Relaxed point defects in NaSr7Ir4Ta4O24 (P1)

Each is one defect in a periodic cell, named by the atoms that it adds and removes. Nearby atoms may have rearranged, and its site needn't be the most stable one. Unless it was free, the lattice is the bulk crystal's, which may come from another functional.

One O vacancy (Ir8Na2O47Sr14Ta8, net moment 1.1 μB), relaxed in r2SCAN:
79
Lattice="-7.8727 -7.964 0.003 -7.9228 -0.0091 -7.9288 7.9259 0.0121 -7.9319" pbc="T T T"
Ir -7.867 -7.948 -15.843
Sr -1.903 -1.954 -13.881
O -8.147 -7.799 -13.829
Na -5.801 -5.968 -13.789
O -4.134 -3.846 -13.848
O -5.924 -7.807 -12.059
O -1.987 -3.809 -12.097
O 0.175 -1.963 -12.119
O -3.725 -5.955 -12.024
Ta -7.859 -7.961 -11.902
Ir -7.888 -3.984 -11.885
Ta -3.957 -4.021 -11.917
Ir 0.025 -3.972 -11.885
Ir -3.962 -0.009 -11.886
Ir 3.963 0.004 -11.885
O -8.057 -6.015 -11.662
O -5.888 -4.153 -11.66
O -4.13 -2.033 -11.747
O -1.949 -0.179 -11.656
Sr -2.034 -6.06 -9.951
Sr 2.006 -2.041 -9.959
O -12.01 -7.829 -9.864
O -4.146 -7.801 -9.869
Sr -9.904 -6.034 -9.883
O -3.719 -4.119 -9.938
O -8.062 -3.751 -9.876
O -0.159 -3.706 -9.852
Sr -5.977 -2.079 -9.9
Sr -2.081 -2.05 -9.922
O 0.198 -0.276 -9.906
Sr -6.025 -6.027 -9.849
O -8.106 -5.868 -8.176
O 1.957 -3.98 -8.151
O 5.904 -0.13 -8.156
O -0.142 -5.91 -8.14
O -5.932 -4.119 -8.137
O -4.172 -1.964 -8.053
O 3.851 -1.957 -8.073
O -1.991 -0.276 -8.098
Ta -11.858 -7.955 -7.885
Ta -3.932 -7.952 -7.9
Ta 0.03 -4.055 -7.926
Ta -7.874 -4.017 -7.891
Ir -3.934 -3.975 -7.921
Ir 3.989 -3.963 -7.923
Ir 0.002 -0.312 -7.907
O -11.618 -6.012 -7.81
O -3.773 -6.002 -7.792
O -13.78 -7.773 -7.685
O -9.853 -3.808 -7.703
O -1.901 -3.76 -7.718
O -7.75 -1.993 -7.722
O 1.966 -0.008 -7.72
Sr -9.784 -5.945 -5.969
Na -5.872 -5.932 -5.962
O -7.708 -4.199 -5.952
O 0.208 -4.035 -5.997
O -3.729 -0.165 -5.956
O 4.168 -0.157 -5.964
Sr -1.955 -5.922 -5.904
O -4.119 -3.85 -5.912
Sr -5.89 -1.96 -5.949
Sr -1.964 -1.972 -5.875
Sr 2.062 -1.945 -5.907
O -0.241 -0.011 -5.944
O -5.916 -7.774 -4.19
O -3.746 -5.954 -4.063
O -1.983 -3.834 -4.15
O 0.199 -1.965 -4.095
Ta -7.839 -7.958 -3.967
Ta -3.959 -4.015 -3.975
O -8.078 -6.013 -3.788
O -4.094 -2.032 -3.825
O -5.893 -4.13 -3.721
O -1.943 -0.181 -3.747
Sr -5.913 -6.029 -1.984
O -3.727 -4.105 -2.003
O 0.259 -0.136 -2.008
Sr -2.006 -2.051 -1.949
